Relaxed point defects in AlGeTe3 (R-3)

Each is one defect in a periodic cell, named by the atoms that it adds and removes. Nearby atoms may have rearranged, and its site needn't be the most stable one. Unless it was free, the lattice is the bulk crystal's, which may come from another functional.

One interstitial Al atom (Al11Ge10Te30, charge -1), loosely relaxed in r2SCAN+rVV10:
51
Lattice="0 -8.0063 -7.0866 10.4004 -6.0047 0 -3.4668 -10.0078 7.0866" pbc="T T T"
Al 6.913 -12.074 -7.006
Al 3.369 -9.783 -6.808
Ge 10.28 -13.972 -6.683
Te 9.13 -11.897 -5.389
Te 5.898 -13.996 -5.26
Te 5.614 -10.207 -5.257
Te 2.276 -7.844 -5.337
Te 9.146 -15.972 -5.23
Te 2.221 -11.822 -5.182
Ge 3.527 -6.206 -3.131
Te 0.911 -6.179 -1.785
Te 4.712 -15.846 -1.671
Te -2.188 -15.642 -1.69
Te 1.307 -14.191 -1.651
Te 1.252 -9.916 -1.692
Te 7.834 -17.969 -1.638
Te 8.214 -14.194 -1.62
Te 4.431 -12.037 -1.639
Te 8.211 -9.823 -1.619
Te 4.679 -8.21 -1.466
Ge 3.423 -18.026 -1.118
Ge -0.035 -12.054 -1.067
Ge 6.955 -12.005 -1.034
Al 2.584 -4.583 -0.564
Al 6.825 -20.036 0.046
Al -0.051 -16.002 0.042
Al 6.932 -16.001 0.124
Al 3.491 -14.001 0.079
Al 0.074 -8.051 0.104
Al 3.387 -10.129 0.153
Al 7.019 -7.985 0.198
Al -0.169 -3.797 0.317
Ge 3.731 -6.512 0.475
Ge 3.461 -18.056 1.28
Ge 0.014 -12.012 1.328
Ge 6.977 -11.989 1.365
Te 2.205 -15.859 1.818
Te 2.256 -8.202 1.839
Te 5.977 -18.02 1.875
Te -1.28 -14.169 1.892
Te 5.696 -14.185 1.921
Te 2.537 -12.08 1.913
Te -1.258 -9.827 1.9
Te 5.649 -9.831 1.893
Te -0.866 -5.97 1.854
Ge 6.886 -15.966 4.657
Te 1.324 -13.879 5.338
Te 4.693 -12.174 5.338
Te 4.25 -16.054 5.429
Te 0.881 -10.029 5.412
Te -2.149 -12.35 5.529

One interstitial Al atom (Al11Ge10Te30, charge -3), relaxed in r2SCAN+rVV10:
51
Lattice="0 -8.0063 -7.0866 10.4004 -6.0047 0 -3.4668 -10.0078 7.0866" pbc="T T T"
Te 6.084 -14.025 -5.405
Te 9.099 -11.617 -5.423
Te 5.682 -10.149 -5.387
Te 2.684 -7.974 -5.447
Te 2.478 -11.835 -5.248
Ge -0.013 -8.019 -4.995
Al 0.116 -12.261 -4.384
Ge 3.579 -14.123 -4.073
Te 7.876 -9.735 -2.133
Ge -0.037 -11.98 -1.943
Te 7.689 -18.039 -1.818
Te 4.792 -15.864 -1.799
Te 1.386 -14.349 -1.793
Te 8.247 -14.181 -1.826
Te 4.503 -12.031 -1.814
Te 1.328 -9.635 -1.84
Te 4.533 -8.015 -1.8
Te 0.955 -5.951 -1.593
Ge 3.467 -18.036 -1.255
Ge 7.016 -11.995 -1.196
Al -0.202 -3.752 -0.818
Ge 3.464 -5.952 -0.258
Al 6.644 -7.979 -0.195
Al -0.03 -16.033 -0.064
Al 3.451 -9.947 -0.134
Al 0.048 -8.01 -0.051
Al 6.948 -20.009 -0.048
Al 6.976 -16.002 -0.05
Al 3.513 -14.003 -0.046
Ge 0.041 -12.059 0.567
Ge 3.486 -17.976 1.141
Ge 6.981 -11.938 1.228
Te 9.087 -8.63 1.314
Te 2.467 -11.987 1.53
Te -1.184 -14.095 1.623
Te -1.194 -9.98 1.551
Te 6.012 -17.928 1.726
Te 2.229 -15.788 1.719
Te 5.702 -14.143 1.686
Te 5.544 -9.813 1.689
Te 2.211 -8.207 1.727
Te -1.02 -6.535 2.154
Te 4.704 -12.206 5.219
Te -2.176 -11.885 5.239
Te 0.963 -9.971 5.188
Te 4.504 -16.031 5.417
Te 1.167 -13.9 5.397
Te -2.324 -7.94 5.39
Ge 6.898 -15.965 6.592
Al 0.084 -11.916 6.915
Al 3.418 -13.99 7.015

One interstitial Al atom (Al11Ge10Te30, charge -2, atomic moments summing to 0.6 μB), loosely relaxed in r2SCAN+rVV10:
51
Lattice="0 -8.0063 -7.0866 10.4004 -6.0047 0 -3.4668 -10.0078 7.0866" pbc="T T T"
Te 6.056 -14.018 -5.409
Te 9.069 -11.631 -5.407
Te 5.68 -10.146 -5.38
Te 2.705 -8.007 -5.441
Te 2.456 -11.867 -5.296
Ge 0.006 -8.017 -5.084
Al 0.106 -12.243 -4.359
Ge 3.562 -14.128 -4.079
Te 7.892 -9.739 -2.109
Ge -0.031 -11.976 -1.902
Te 7.682 -18.054 -1.817
Te 4.778 -15.852 -1.789
Te 1.389 -14.329 -1.783
Te 8.26 -14.187 -1.835
Te 4.5 -12.031 -1.808
Te 1.351 -9.646 -1.832
Te 4.543 -8.016 -1.794
Te 0.968 -5.953 -1.614
Ge 3.463 -18.035 -1.252
Ge 7.02 -12.005 -1.205
Al -0.171 -3.754 -0.807
Ge 3.452 -5.96 -0.276
Al 6.649 -7.973 -0.182
Al -0.045 -16.037 -0.061
Al 6.979 -16.008 -0.053
Al 3.47 -9.961 -0.119
Al 0.043 -8.003 -0.057
Al 6.936 -20.008 -0.031
Al 3.512 -13.995 -0.018
Ge 0.033 -12.058 0.608
Ge 3.478 -17.971 1.145
Ge 6.971 -11.953 1.216
Te 9.116 -8.58 1.321
Te -1.199 -14.103 1.638
Te 2.465 -11.982 1.556
Te -1.198 -9.97 1.561
Te 6.002 -17.925 1.735
Te 2.211 -15.791 1.722
Te 5.706 -14.16 1.703
Te 5.56 -9.821 1.698
Te 2.22 -8.201 1.708
Te -1.027 -6.512 2.144
Te 4.701 -12.203 5.221
Te -2.164 -11.895 5.218
Te 0.965 -9.956 5.177
Te 4.494 -16.029 5.402
Te 1.168 -13.917 5.402
Te -2.324 -7.913 5.384
Ge 6.905 -15.963 6.521
Al 0.098 -11.905 6.895
Al 3.415 -14 7.012

One interstitial Ge atom (Al10Ge11Te30, charge +4), loosely relaxed in r2SCAN+rVV10:
51
Lattice="0 -8.0063 -7.0866 10.4004 -6.0047 0 -3.4668 -10.0078 7.0866" pbc="T T T"
Ge -0.109 -8.157 -5.892
Te 6.047 -13.984 -5.457
Te 2.183 -11.778 -5.4
Te 5.638 -10.264 -5.419
Te 9.023 -16.283 -5.266
Te 2.423 -7.945 -5.142
Te 9.108 -11.979 -5.035
Ge 1.158 -5.867 -4.124
Te 7.847 -17.989 -1.865
Te 4.761 -8.278 -1.9
Te 4.67 -15.871 -1.849
Te 1.318 -14.204 -1.833
Te 8.201 -14.246 -1.777
Te 4.415 -12.074 -1.822
Te 8.181 -9.897 -1.835
Te 1.195 -9.872 -1.709
Te 0.985 -6.039 -1.556
Ge 3.431 -18.06 -1.264
Ge -0.051 -12.094 -1.188
Ge 6.924 -12.072 -1.195
Ge 3.577 -6.126 -1.171
Al 6.815 -19.909 -0.21
Al 0.088 -16.102 -0.164
Al 6.866 -16.062 -0.066
Al 3.526 -10.07 -0.07
Al 6.917 -8.073 -0.08
Al 3.478 -14.035 -0.041
Al -0.136 -3.908 0.045
Al -0.156 -8.213 0.131
Ge 3.428 -18.074 1.129
Ge 6.952 -12.04 1.197
Ge 0.144 -11.798 1.234
Ge 3.468 -5.992 1.227
Te -1.19 -14.07 1.458
Te 5.945 -18.122 1.717
Te 2.136 -15.91 1.72
Te 5.657 -9.848 1.742
Te 2.261 -8.242 1.738
Te -0.889 -6.038 1.722
Te 5.686 -14.247 1.775
Te 2.63 -12.032 1.793
Te -1.431 -9.872 1.875
Te 1.146 -13.95 5.013
Te 4.668 -12.27 5.228
Te 4.401 -16.083 5.254
Te -2.278 -12.2 5.311
Te 0.89 -10.134 5.255
Te -2.236 -7.826 5.35
Ge 6.891 -16.005 5.889
Al 3.202 -14.033 6.786
Al 0.103 -12.266 6.847

One interstitial Ge atom (Al10Ge11Te30, charge -2), loosely relaxed in r2SCAN+rVV10:
51
Lattice="0 -8.0063 -7.0866 10.4004 -6.0047 0 -3.4668 -10.0078 7.0866" pbc="T T T"
Ge 3.464 -9.943 -6.007
Te 9.172 -11.856 -5.498
Te 5.988 -13.989 -5.431
Te 1.992 -11.909 -5.164
Te 5.945 -10.298 -5.122
Te 2.545 -7.692 -5.097
Ge 3.55 -14.034 -4.122
Ge -0.132 -7.997 -4.118
Te 7.873 -18.027 -1.845
Te 4.732 -15.927 -1.824
Te 8.168 -14.216 -1.811
Te 1.252 -14.149 -1.808
Te 4.431 -12.029 -1.829
Te 1.291 -9.81 -1.801
Te 8.149 -9.82 -1.835
Te 4.692 -8.123 -1.704
Te 1.041 -6.016 -1.748
Ge 3.425 -18.139 -1.343
Ge -0.018 -11.966 -1.258
Ge 6.944 -12.003 -1.25
Ge 3.488 -6.031 -0.354
Al 0.005 -4.002 -0.184
Al 7.015 -20.027 -0.076
Al -0.087 -15.962 -0.056
Al 3.486 -14.011 -0.054
Al 6.905 -7.987 -0.076
Al 0.011 -7.92 -0.079
Al 6.93 -16.063 -0.023
Al 3.545 -9.927 -0.02
Ge 3.429 -18.04 1.069
Ge 6.94 -12.008 1.145
Ge 0.033 -11.948 1.135
Te 2.194 -15.832 1.639
Te 9.129 -8.188 1.594
Te 2.23 -8.12 1.627
Te 5.948 -18.023 1.671
Te 5.676 -14.202 1.726
Te 2.563 -11.965 1.693
Te -1.289 -9.79 1.696
Te -0.927 -5.99 1.704
Te -1.236 -14.106 1.761
Te 5.671 -9.844 1.765
Te 0.934 -9.765 5
Te 1.418 -14.1 5.102
Te -2.489 -12.133 5.082
Te 4.807 -12.261 5.23
Te -2.239 -7.903 5.342
Te 4.545 -16.074 5.361
Al -0.017 -12.09 5.744
Ge 6.917 -16.039 6.743
Al 3.473 -14.102 6.936

One interstitial Ge atom (Al10Ge11Te30, charge -4), loosely relaxed in r2SCAN+rVV10:
51
Lattice="0 -8.0063 -7.0866 10.4004 -6.0047 0 -3.4668 -10.0078 7.0866" pbc="T T T"
Te 9.082 -11.826 -5.586
Te 5.698 -10.053 -5.642
Te 2.362 -7.964 -5.569
Ge 3.605 -14.072 -4.214
Ge -0.131 -7.882 -4.204
Ge 3.505 -9.91 -3.954
Te 7.827 -18.007 -1.957
Te 1.307 -14.176 -1.962
Te 8.223 -9.849 -1.953
Te 4.685 -15.926 -1.868
Te 8.176 -14.218 -1.874
Te 4.449 -12.04 -1.912
Te 1.23 -9.84 -1.901
Te 1.056 -6.045 -1.864
Te 4.675 -8.13 -1.835
Ge -0.049 -12.042 -1.402
Ge 6.967 -12.003 -1.334
Ge 3.432 -18.036 -0.518
Ge 3.494 -5.964 -0.456
Al -0.017 -16.055 -0.281
Al 6.923 -20.081 -0.239
Al 6.988 -7.993 -0.166
Al 0.035 -3.977 -0.239
Al 6.86 -16.036 -0.116
Al 3.512 -14.101 -0.119
Al 3.491 -9.938 -0.077
Al 0.017 -7.882 -0.117
Ge 0.003 -12.009 1.001
Ge 6.948 -11.991 1.069
Te 5.944 -18.005 1.518
Te 2.154 -15.824 1.506
Te 2.553 -12.014 1.546
Te -1.27 -9.8 1.541
Te 9.171 -8.162 1.507
Te 6.004 -5.991 1.461
Te 2.276 -3.941 1.498
Te -1.273 -14.182 1.566
Te 5.677 -9.801 1.622
Te 2.21 -8.18 1.592
Te -0.921 -5.942 1.638
Te 5.701 -14.174 1.69
Ge 3.444 -17.873 2.862
Te 4.549 -16.11 5.172
Te 1.244 -13.945 5.184
Te -2.245 -12.156 5.196
Te 4.687 -12.125 5.221
Te 1.023 -9.992 5.174
Te -2.245 -7.915 5.246
Ge 6.938 -16.083 6.596
Al 0.046 -12.021 6.645
Al 3.494 -14.103 6.707

One interstitial Ge atom (Al10Ge11Te30, charge +1, atomic moments summing to 0.5 μB), relaxed in r2SCAN+rVV10:
51
Lattice="0 -8.0063 -7.0866 10.4004 -6.0047 0 -3.4668 -10.0078 7.0866" pbc="T T T"
Ge -0.038 -8.017 -5.93
Te 2.133 -11.864 -5.393
Te 9.115 -11.831 -5.354
Te 5.722 -10.195 -5.378
Te 2.501 -7.959 -5.383
Te 9.185 -16.212 -5.29
Te 6.023 -13.968 -5.278
Ge 3.466 -10.003 -3.569
Te 0.92 -6.043 -1.856
Te 7.862 -18.025 -1.815
Te 4.709 -15.818 -1.768
Te 1.339 -14.163 -1.841
Te 8.229 -14.184 -1.787
Te 4.445 -12.049 -1.758
Te 1.216 -9.814 -1.763
Te 8.158 -9.801 -1.846
Te 4.807 -8.151 -1.743
Ge 3.455 -18.028 -1.236
Ge -0.015 -12.046 -1.233
Ge 6.982 -11.993 -1.205
Ge 3.433 -5.987 -1.227
Al 0.048 -15.946 -0.14
Al -0.056 -4.002 -0.145
Al 6.923 -20 -0.027
Al 6.951 -16.025 -0.032
Al -0.03 -7.885 0.047
Al 3.429 -14.069 0.077
Al 3.475 -10.01 0.056
Al 6.999 -8.004 0.095
Ge 3.485 -17.976 1.164
Ge 0.015 -11.996 1.168
Ge 6.916 -11.994 1.194
Ge 3.51 -6.021 1.178
Te -1.236 -14.205 1.712
Te -1.268 -9.811 1.75
Te 6.008 -18.002 1.753
Te 2.139 -15.855 1.776
Te 5.71 -14.213 1.764
Te 2.535 -12.025 1.778
Te 5.638 -9.832 1.822
Te 2.195 -8.174 1.767
Te -0.962 -5.931 1.776
Te -2.161 -12.183 5.21
Te 0.935 -9.989 5.249
Te 4.435 -16.082 5.266
Te 1.276 -13.842 5.266
Te 4.74 -12.208 5.277
Te -2.239 -7.807 5.268
Ge 6.959 -16.029 5.843
Al 3.5 -14.124 6.992
Al -0.001 -12.004 6.977

One interstitial Ge atom (Al10Ge11Te30, charge +3, atomic moments summing to 0.6 μB), loosely relaxed in r2SCAN+rVV10:
51
Lattice="0 -8.0063 -7.0866 10.4004 -6.0047 0 -3.4668 -10.0078 7.0866" pbc="T T T"
Ge -0.072 -8.129 -5.999
Te 6.015 -13.996 -5.414
Te 2.191 -11.811 -5.356
Te 5.662 -10.261 -5.397
Te 9.043 -16.219 -5.269
Te 2.492 -8.05 -5.344
Te 9.149 -11.906 -5.23
Ge 1.192 -5.986 -4.096
Te 1.317 -14.19 -1.855
Te 4.735 -8.254 -1.875
Te 7.844 -18.021 -1.837
Te 4.682 -15.868 -1.843
Te 8.206 -14.232 -1.769
Te 4.412 -12.068 -1.808
Te 8.171 -9.883 -1.791
Te 1.214 -9.833 -1.736
Te 0.903 -6.038 -1.464
Ge 3.44 -18.061 -1.264
Ge -0.032 -12.056 -1.24
Ge 6.92 -12.067 -1.178
Ge 3.52 -6.105 -1.165
Al 0.075 -16.09 -0.18
Al 6.836 -19.99 -0.13
Al 6.877 -16.063 -0.065
Al 3.512 -10.066 -0.055
Al 6.898 -8.06 -0.05
Al 3.47 -14.044 -0.039
Al -0.128 -8.178 0.144
Al -0.128 -3.91 0.098
Ge 3.436 -18.065 1.128
Ge 6.935 -12.04 1.215
Ge 0.132 -11.839 1.167
Ge 3.457 -6.02 1.231
Te -1.163 -14.097 1.494
Te 5.952 -18.088 1.716
Te 2.137 -15.9 1.705
Te 5.677 -14.25 1.763
Te 2.607 -12.033 1.778
Te 5.649 -9.848 1.756
Te 2.249 -8.255 1.761
Te -0.93 -6.035 1.791
Te -1.396 -9.887 1.852
Te 1.133 -13.92 5.09
Te 4.36 -16.08 5.247
Te 4.681 -12.268 5.246
Te 0.909 -10.128 5.234
Te -2.269 -12.233 5.297
Te -2.233 -7.83 5.304
Ge 6.882 -16.026 5.786
Al 3.228 -14.039 6.841
Al 0.054 -12.191 6.919

One interstitial Ge atom (Al10Ge11Te30, charge -1, atomic moments summing to 0.6 μB), loosely relaxed in r2SCAN+rVV10:
51
Lattice="0 -8.0063 -7.0866 10.4004 -6.0047 0 -3.4668 -10.0078 7.0866" pbc="T T T"
Ge 3.476 -9.979 -6.032
Te 9.203 -11.886 -5.499
Te 5.979 -13.987 -5.438
Te 1.976 -11.909 -5.167
Te 5.948 -10.296 -5.116
Te 2.498 -7.734 -5.146
Ge 3.546 -14.034 -4.143
Ge -0.122 -7.981 -4.078
Te 7.874 -18.025 -1.865
Te 4.723 -15.917 -1.821
Te 8.179 -14.207 -1.806
Te 1.242 -14.148 -1.822
Te 4.423 -12.019 -1.825
Te 1.276 -9.797 -1.79
Te 8.149 -9.811 -1.828
Te 4.683 -8.095 -1.71
Te 1.039 -6.047 -1.744
Ge 3.429 -18.137 -1.342
Ge -0.019 -11.964 -1.27
Ge 6.941 -11.998 -1.255
Ge 3.481 -6.027 -0.353
Al -0.005 -4.018 -0.178
Al 7.017 -20.007 -0.079
Al -0.073 -15.957 -0.057
Al 3.474 -14.018 -0.063
Al 6.884 -7.977 -0.09
Al -0.001 -7.931 -0.05
Al 6.93 -16.073 -0.03
Al 3.566 -9.926 -0.021
Ge 3.431 -18.041 1.068
Ge 6.938 -12.008 1.142
Ge 0.039 -11.943 1.121
Te 2.181 -15.848 1.643
Te 2.241 -8.129 1.617
Te 9.159 -8.137 1.584
Te 5.953 -18.025 1.673
Te 5.673 -14.205 1.711
Te 2.574 -11.984 1.675
Te -1.294 -9.798 1.701
Te -0.934 -5.988 1.727
Te -1.24 -14.097 1.756
Te 5.694 -9.829 1.766
Te 0.95 -9.755 4.984
Te 1.429 -14.123 5.107
Te -2.487 -12.103 5.146
Te 4.803 -12.264 5.238
Te 4.57 -16.058 5.371
Te -2.265 -7.948 5.381
Al 0.016 -12.086 5.715
Ge 6.895 -16.034 6.775
Al 3.468 -14.086 6.945

One interstitial Te atom (Al10Ge10Te31, charge +2), loosely relaxed in r2SCAN+rVV10:
51
Lattice="0 -8.0063 -7.0866 10.4004 -6.0047 0 -3.4668 -10.0078 7.0866" pbc="T T T"
Ge 0.046 -8.075 -5.757
Te 6.029 -14.002 -5.259
Te 9.181 -11.864 -5.285
Te 9.173 -16.269 -5.217
Te 3.483 -9.985 -5.155
Te 6.321 -10.309 -5.052
Te 1.719 -12.356 -5.006
Te 2.457 -7.28 -5.038
Te 7.862 -18.019 -1.808
Te 4.674 -15.84 -1.797
Te 8.218 -14.182 -1.819
Te 1.256 -14.138 -1.775
Te 4.406 -12.009 -1.825
Te 1.254 -9.79 -1.799
Te 4.763 -8.133 -1.753
Te 8.15 -9.842 -1.718
Te 0.919 -5.992 -1.746
Ge 3.468 -18.054 -1.197
Ge 6.908 -12.05 -1.187
Ge -0.026 -11.954 -1.201
Ge 3.436 -5.994 -1.12
Al 6.929 -16.003 -0.061
Al -0.009 -15.869 -0.086
Al 6.951 -19.971 0.002
Al 3.447 -13.987 -0.033
Al 3.485 -10.027 -0.039
Al -0.013 -7.992 -0.003
Al -0.106 -4.083 -0.006
Al 6.941 -8.036 0.066
Ge 3.515 -17.934 1.2
Ge 6.846 -12.051 1.202
Ge 0.033 -11.886 1.187
Ge 3.494 -6.073 1.274
Te 5.597 -14.236 1.745
Te 2.23 -8.269 1.73
Te 6.037 -17.959 1.75
Te 2.159 -15.821 1.801
Te -1.238 -14.054 1.791
Te 2.555 -12.002 1.751
Te -1.307 -9.765 1.768
Te 5.641 -9.844 1.794
Te -1.038 -6.071 1.809
Te 0.941 -9.848 5.203
Te 1.418 -13.935 5.259
Te -2.335 -12.272 5.25
Te 4.779 -12.206 5.295
Te -2.248 -7.815 5.307
Te 4.5 -16.11 5.366
Ge 7.006 -16.02 6.016
Al 0.02 -12.008 6.355
Al 3.587 -14.107 7.046

One interstitial Te atom (Al10Ge10Te31, charge +4), loosely relaxed in r2SCAN+rVV10:
51
Lattice="0 -8.0063 -7.0866 10.4004 -6.0047 0 -3.4668 -10.0078 7.0866" pbc="T T T"
Ge -0.091 -7.995 -5.918
Te 5.711 -10.175 -5.484
Te 2.201 -11.906 -5.44
Te 9.066 -11.812 -5.359
Te 2.462 -7.947 -5.423
Te 6.066 -13.997 -5.317
Te 9.248 -16.23 -5.243
Te 3.473 -10.009 -3.551
Te 8.092 -9.796 -1.852
Te 7.856 -18.011 -1.799
Te 1.376 -14.138 -1.845
Te 0.874 -6.017 -1.787
Te 4.71 -15.808 -1.722
Te 8.277 -14.213 -1.744
Te 4.481 -12.069 -1.68
Te 4.742 -8.108 -1.669
Te 1.231 -9.839 -1.619
Ge 3.454 -18.031 -1.228
Ge -0.037 -12.084 -1.185
Ge 7.033 -12.028 -1.178
Ge 3.38 -5.92 -1.214
Al 0.09 -15.878 -0.173
Al -0.155 -3.961 -0.156
Al 6.921 -19.988 -0.017
Al 6.957 -16.039 0.012
Al 7.095 -8.05 0.146
Al 3.381 -14.144 0.166
Al 3.464 -10.043 0.2
Al -0.067 -7.831 0.159
Ge 3.51 -17.937 1.174
Ge 0.02 -11.997 1.218
Ge 6.905 -11.997 1.225
Ge 3.562 -6.09 1.191
Te -1.237 -14.218 1.722
Te 6.016 -18.015 1.789
Te 2.098 -15.885 1.836
Te 5.715 -14.216 1.805
Te 2.537 -12.072 1.836
Te -1.282 -9.825 1.814
Te 5.685 -9.802 1.83
Te 2.171 -8.172 1.82
Te -0.968 -5.867 1.821
Te 1.301 -13.843 5.246
Te -2.218 -12.213 5.244
Te 0.936 -9.944 5.243
Te 4.44 -16.153 5.254
Te 4.76 -12.194 5.263
Te -2.242 -7.8 5.275
Ge 6.967 -16.022 5.853
Al 3.537 -14.186 6.911
Al 0.008 -11.979 6.871

One interstitial Te atom (Al10Ge10Te31, charge -2), loosely relaxed in r2SCAN+rVV10:
51
Lattice="0 -8.0063 -7.0866 10.4004 -6.0047 0 -3.4668 -10.0078 7.0866" pbc="T T T"
Te 6.348 -14.078 -5.46
Te 9.23 -11.706 -5.374
Te 3.48 -10.021 -5.199
Te 6.303 -10.63 -5.139
Ge 0.022 -8.128 -4.972
Te 1.269 -14.113 -1.959
Te 7.855 -18.016 -1.927
Te 8.207 -14.178 -1.886
Te 4.384 -12.001 -1.915
Te 8.13 -9.881 -1.94
Te 1.238 -9.822 -1.93
Te 4.638 -15.958 -1.761
Te 4.661 -8.052 -1.734
Te 1.052 -6.018 -1.736
Ge -0.041 -11.98 -1.3
Ge 6.89 -12.041 -1.258
Ge 3.49 -18.041 -0.592
Ge 3.455 -5.989 -0.605
Al 0.042 -15.866 -0.193
Al 3.491 -13.959 -0.155
Al 6.912 -8.052 -0.155
Al -0.087 -4.031 -0.23
Al 6.931 -19.97 -0.112
Al 6.9 -15.998 -0.129
Al 3.42 -9.973 -0.113
Al -0.012 -7.969 -0.118
Ge 6.853 -12.018 1.139
Ge -0.004 -11.935 1.094
Te 6.157 -17.928 1.65
Te 2.132 -15.477 1.599
Te 2.532 -11.956 1.619
Te -1.281 -9.755 1.635
Te 8.955 -8.482 1.596
Te 5.607 -14.191 1.687
Te 5.532 -9.864 1.683
Te 2.082 -8.283 1.657
Te -1.286 -14.075 1.752
Te -1.035 -6.15 1.772
Ge 3.564 -6.061 1.942
Ge 3.455 -17.896 1.984
Te -0.793 -17.202 1.97
Te 1.476 -4.26 1.959
Te 4.691 -16.101 5.277
Te 1.348 -14.041 5.275
Te -2.335 -12.12 5.271
Te 4.682 -12.081 5.32
Te 1.103 -9.903 5.294
Te -2.275 -7.926 5.396
Al 0.043 -12.036 6.348
Ge 7.001 -16.023 6.58
Al 3.635 -14.154 6.878

One interstitial Te atom (Al10Ge10Te31, charge +3, atomic moments summing to 0.6 μB), relaxed in r2SCAN+rVV10:
51
Lattice="0 -8.0063 -7.0866 10.4004 -6.0047 0 -3.4668 -10.0078 7.0866" pbc="T T T"
Ge 0.025 -8.068 -5.74
Te 9.199 -11.821 -5.274
Te 9.145 -16.263 -5.229
Te 6.024 -13.995 -5.243
Te 3.485 -9.998 -5.234
Te 1.672 -12.315 -5.009
Te 6.316 -10.352 -5.02
Te 2.466 -7.294 -5.007
Te 7.876 -18.013 -1.821
Te 4.675 -15.84 -1.777
Te 8.226 -14.18 -1.811
Te 1.286 -14.136 -1.759
Te 4.416 -12.011 -1.8
Te 1.263 -9.807 -1.789
Te 8.129 -9.839 -1.721
Te 4.751 -8.134 -1.748
Te 0.92 -5.995 -1.746
Ge 3.463 -18.058 -1.192
Ge 6.919 -12.05 -1.163
Ge -0.019 -11.972 -1.184
Ge 3.431 -5.987 -1.12
Al 6.938 -19.953 -0.053
Al 6.934 -16.004 -0.063
Al 0.005 -15.877 -0.094
Al 3.471 -13.985 -0.011
Al 3.483 -10.03 -0.031
Al -0.001 -8.015 -0.016
Al -0.113 -4.059 -0.046
Al 6.92 -8.022 0.056
Ge 3.503 -17.96 1.208
Ge 6.856 -12.018 1.235
Ge 0.043 -11.912 1.209
Ge 3.49 -6.052 1.278
Te 6.03 -17.973 1.743
Te 2.225 -8.251 1.741
Te 2.162 -15.838 1.813
Te 5.641 -14.232 1.769
Te -1.273 -14.089 1.766
Te 2.558 -12.005 1.778
Te -1.316 -9.796 1.776
Te 5.633 -9.821 1.816
Te -0.994 -6.086 1.803
Te 1.425 -13.95 5.237
Te -2.354 -12.257 5.228
Te 0.947 -9.833 5.18
Te 4.767 -12.208 5.282
Te -2.237 -7.818 5.307
Te 4.503 -16.102 5.37
Ge 7.004 -16.008 6.025
Al 0.021 -12.007 6.272
Al 3.577 -14.106 7.036

One interstitial Te atom (Al10Ge10Te31, charge +1, atomic moments summing to 0.6 μB), relaxed in r2SCAN+rVV10:
51
Lattice="0 -8.0063 -7.0866 10.4004 -6.0047 0 -3.4668 -10.0078 7.0866" pbc="T T T"
Ge 0.105 -8.034 -5.679
Te 6.042 -13.957 -5.252
Te 9.162 -11.848 -5.258
Te 9.207 -16.256 -5.228
Te 3.259 -10.171 -5.165
Te 6.323 -10.209 -5.06
Te 1.67 -12.478 -4.998
Te 2.524 -7.291 -5.006
Te 7.871 -18.034 -1.825
Te 4.672 -15.834 -1.823
Te 1.246 -14.163 -1.758
Te 8.214 -14.159 -1.844
Te 4.389 -12.02 -1.847
Te 1.246 -9.792 -1.835
Te 8.146 -9.821 -1.73
Te 4.772 -8.13 -1.749
Te 0.927 -5.995 -1.746
Ge 3.483 -18.047 -1.19
Ge -0.021 -11.956 -1.214
Ge 6.892 -12.028 -1.218
Ge 3.446 -5.998 -1.094
Al 6.941 -15.993 -0.1
Al 3.477 -10.032 -0.071
Al 3.581 -22.04 0.003
Al 6.96 -19.984 0.026
Al -0.014 -15.881 -0.045
Al 3.444 -14 -0.04
Al -0.019 -7.98 -0.033
Al -0.11 -4.076 -0.021
Al 6.959 -7.997 0.079
Ge 3.568 -17.917 1.2
Ge 6.817 -12.034 1.168
Ge 0.018 -11.875 1.171
Ge 3.508 -6.13 1.306
Te 6.097 -17.918 1.716
Te 5.597 -14.225 1.721
Te 2.544 -12.003 1.72
Te -1.296 -9.733 1.725
Te 2.199 -8.312 1.695
Te 2.205 -15.811 1.8
Te -1.2 -14.055 1.796
Te 5.63 -9.826 1.775
Te -1.088 -6.072 1.787
Te -2.342 -12.268 5.239
Te 1.425 -13.946 5.263
Te 4.788 -12.198 5.293
Te 0.938 -9.888 5.251
Te -2.24 -7.826 5.337
Te 4.525 -16.072 5.409
Ge 7.028 -16.029 6.091
Al -0.001 -12.058 6.399

One interstitial Te atom (Al10Ge10Te31, charge -1, atomic moments summing to 0.6 μB), loosely relaxed in r2SCAN+rVV10:
51
Lattice="0 -8.0063 -7.0866 10.4004 -6.0047 0 -3.4668 -10.0078 7.0866" pbc="T T T"
Te 6.022 -14.153 -5.345
Te 9.182 -11.803 -5.302
Te 3.597 -9.865 -5.206
Te 6.35 -10.616 -5.068
Ge 0.1 -8.158 -5.016
Te 1.242 -14.111 -1.963
Te 7.817 -18.034 -1.879
Te 8.192 -14.206 -1.882
Te 4.391 -12.023 -1.922
Te 1.23 -9.815 -1.91
Te 8.148 -9.868 -1.844
Te 4.752 -8.136 -1.832
Te 0.915 -6.004 -1.832
Te 4.618 -15.981 -1.725
Ge 6.897 -12.062 -1.254
Ge -0.067 -11.982 -1.303
Ge 3.43 -5.99 -1.176
Ge 3.466 -18.019 -0.454
Al 0.034 -15.826 -0.216
Al 3.49 -13.957 -0.173
Al 6.892 -19.993 -0.065
Al 6.871 -16.017 -0.089
Al 3.449 -10.018 -0.15
Al -0.009 -8.009 -0.097
Al -0.073 -4.051 -0.116
Al 6.911 -8.088 -0.04
Ge 6.863 -12.082 1.138
Ge -0.003 -11.906 1.09
Ge 3.478 -6.066 1.22
Te 2.144 -15.435 1.604
Te 2.527 -11.922 1.62
Te 6.136 -17.962 1.683
Te 5.58 -14.213 1.724
Te -1.294 -14.042 1.727
Te 5.571 -9.91 1.674
Te -1.288 -9.739 1.66
Te 9.012 -8.447 1.727
Te 2.228 -8.269 1.651
Te -1.014 -6.111 1.722
Te -0.708 -17.145 1.996
Te 1.707 -4.327 1.969
Ge 3.464 -17.835 2.172
Te 1.4 -13.931 5.207
Te -2.35 -12.146 5.322
Te 1.11 -9.863 5.291
Te 4.631 -16.12 5.428
Te 4.645 -12.087 5.41
Te -2.3 -7.91 5.408
Al 0.038 -11.97 6.34
Ge 7.02 -16.021 6.582
Al 3.601 -14.147 6.976
